Relaxed structures from a DFT study of these cases:
- Ta in place of one Al atom in the top plane of the Al-terminated γ-TiAl(110) surface; indices of the four-atom cell
- Ta in place of one Al atom 2.7 Å below the Al-terminated γ-TiAl(110) surface; indices of the four-atom cell
- Ta in place of one Al atom 5.5 Å below the Al-terminated γ-TiAl(110) surface; indices of the four-atom cell

They can include metastable forms, forms that only their symmetry keeps from distorting, and reference structures, such as a clean host or a free molecule. Many lattices were held, and may come from another functional. Learned potentials proposed many of the starting structures, and made any amorphous part.

A slab (29 Al, 1 Ta and 24 Ti atoms), relaxed in rev-vdW-DF2 with the first 18 atoms held:
54
Lattice="8.5959 0 0 -2.7507 7.9604 0 0 0 24.7" pbc="T T F"
Al 4.298 0 5.5
Al -0.459 1.327 5.5
Al 3.381 2.654 5.5
Al -1.375 3.98 5.5
Al 2.464 5.307 5.5
Al -2.292 6.634 5.5
Ti 1.92 0.663 6.904
Ti 5.759 1.99 6.904
Ti 1.003 3.317 6.904
Ti 4.842 4.644 6.904
Ti 0.086 5.97 6.904
Ti 3.925 7.297 6.904
Al 4.298 0 8.307
Al -0.459 1.327 8.307
Al 3.381 2.654 8.307
Al -1.375 3.98 8.307
Al 2.464 5.307 8.307
Al -2.292 6.634 8.307
Ti 1.919 0.664 9.73
Ti 5.76 1.99 9.73
Ti 1.001 3.316 9.727
Ti 4.848 4.646 9.729
Ti 0.08 5.968 9.729
Ti 3.927 7.298 9.727
Al -0.459 1.327 11.118
Al 3.382 2.654 11.116
Al -1.375 3.981 11.122
Al 2.464 5.307 11.121
Al 6.303 6.633 11.122
Al 1.546 7.96 11.116
Ti 1.899 0.657 12.508
Ti 5.78 1.997 12.509
Ti 1.004 3.318 12.501
Ti 4.848 4.647 12.518
Ti 0.079 5.967 12.518
Ti 3.924 7.296 12.501
Al 4.293 0.018 13.907
Al -0.459 1.327 13.94
Al 3.385 2.636 13.907
Al -1.379 3.987 13.95
Al 2.463 5.308 13.937
Al -2.29 6.627 13.95
Ti 1.921 0.655 15.336
Ti 5.755 1.999 15.337
Ti 1.075 3.365 15.365
Ti 4.732 4.631 15.386
Ti 0.194 5.984 15.386
Ti 3.852 7.25 15.366
Al 4.298 0.03 16.685
Al -0.459 1.328 16.658
Al 3.377 2.624 16.685
Al -1.339 4 16.678
Ta 2.464 5.308 16.689
Al 6.265 6.615 16.678

A slab (29 Al, 1 Ta and 24 Ti atoms), relaxed in rev-vdW-DF2 with the first 18 atoms held:
54
Lattice="8.5959 0 0 -2.7507 7.9604 0 0 0 24.7" pbc="T T F"
Al 4.298 0 5.5
Al -0.459 1.327 5.5
Al 3.381 2.654 5.5
Al -1.375 3.98 5.5
Al 2.464 5.307 5.5
Al -2.292 6.634 5.5
Ti 1.92 0.663 6.904
Ti 5.759 1.99 6.904
Ti 1.003 3.317 6.904
Ti 4.842 4.644 6.904
Ti 0.086 5.97 6.904
Ti 3.925 7.297 6.904
Al 4.298 0 8.307
Al -0.459 1.327 8.307
Al 3.381 2.654 8.307
Al -1.375 3.98 8.307
Al 2.464 5.307 8.307
Al -2.292 6.634 8.307
Ti 1.919 0.657 9.718
Ti 5.772 1.99 9.729
Ti 0.99 3.314 9.728
Ti 4.844 4.648 9.718
Ti 0.079 5.968 9.737
Ti 3.933 7.297 9.737
Al -0.455 1.329 11.137
Al 3.382 2.651 11.107
Al 7.219 3.971 11.137
Al 2.462 5.317 11.119
Al -2.291 6.631 11.131
Al 1.551 7.945 11.119
Ti 1.967 0.671 12.516
Ti 5.695 1.959 12.53
Ti 1.07 3.338 12.53
Ti 4.798 4.626 12.515
Ti 0.081 5.956 12.526
Ti 3.933 7.302 12.526
Al -0.44 1.33 13.948
Ta 3.383 2.647 13.933
Al 7.205 3.963 13.949
Al -2.29 6.627 13.949
Al 2.466 5.321 13.961
Al 1.549 7.935 13.961
Ti 1.957 0.658 15.377
Ti 5.73 1.956 15.378
Ti 1.038 3.333 15.376
Ti 4.811 4.631 15.377
Ti 0.076 5.951 15.406
Ti 3.941 7.299 15.407
Al -0.435 1.333 16.687
Al 7.203 3.958 16.687
Al 2.475 5.29 16.723
Al -2.289 6.626 16.692
Al 1.541 7.958 16.722
Al 3.384 2.644 16.761

A slab (29 Al, 1 Ta and 24 Ti atoms), relaxed in rev-vdW-DF2 with the first 18 atoms held:
54
Lattice="8.5959 0 0 -2.7507 7.9604 0 0 0 24.7" pbc="T T F"
Al 4.298 0 5.5
Al -0.459 1.327 5.5
Al 3.381 2.654 5.5
Al -1.375 3.98 5.5
Al 2.464 5.307 5.5
Al -2.292 6.634 5.5
Ti 1.92 0.663 6.904
Ti 5.759 1.99 6.904
Ti 1.003 3.317 6.904
Ti 4.842 4.644 6.904
Ti 0.086 5.97 6.904
Ti 3.925 7.297 6.904
Al 4.298 0 8.307
Al -0.459 1.327 8.307
Al 3.381 2.654 8.307
Al -1.375 3.98 8.307
Al 2.464 5.307 8.307
Al -2.292 6.634 8.307
Ti 1.958 0.676 9.74
Ti 5.703 1.968 9.746
Ti 1.058 3.341 9.747
Ti 4.803 4.633 9.741
Ti 0.079 5.964 9.737
Ti 3.931 7.306 9.737
Al -0.45 1.345 11.138
Ta 3.38 2.657 11.146
Al 7.209 3.969 11.138
Al 2.462 5.334 11.142
Al -2.293 6.637 11.139
Al 1.547 7.939 11.14
Ti 1.957 0.68 12.547
Ti 5.7 1.972 12.536
Ti 1.058 3.347 12.536
Ti 4.8 4.639 12.548
Ti 0.076 5.967 12.542
Ti 3.932 7.311 12.542
Al -0.458 1.339 13.956
Al 3.378 2.661 13.984
Al 7.214 3.984 13.957
Al 2.459 5.324 13.977
Al -2.295 6.641 13.964
Al 1.547 7.958 13.975
Ti 1.916 0.665 15.412
Ti 5.773 2.001 15.398
Ti 0.983 3.324 15.397
Ti 4.84 4.659 15.413
Ti 0.075 5.979 15.391
Ti 3.93 7.306 15.392
Al 4.3 0.007 16.712
Al -0.461 1.332 16.709
Al 3.377 2.663 16.701
Al -1.378 3.993 16.71
Al 2.455 5.319 16.713
Al -2.295 6.643 16.712
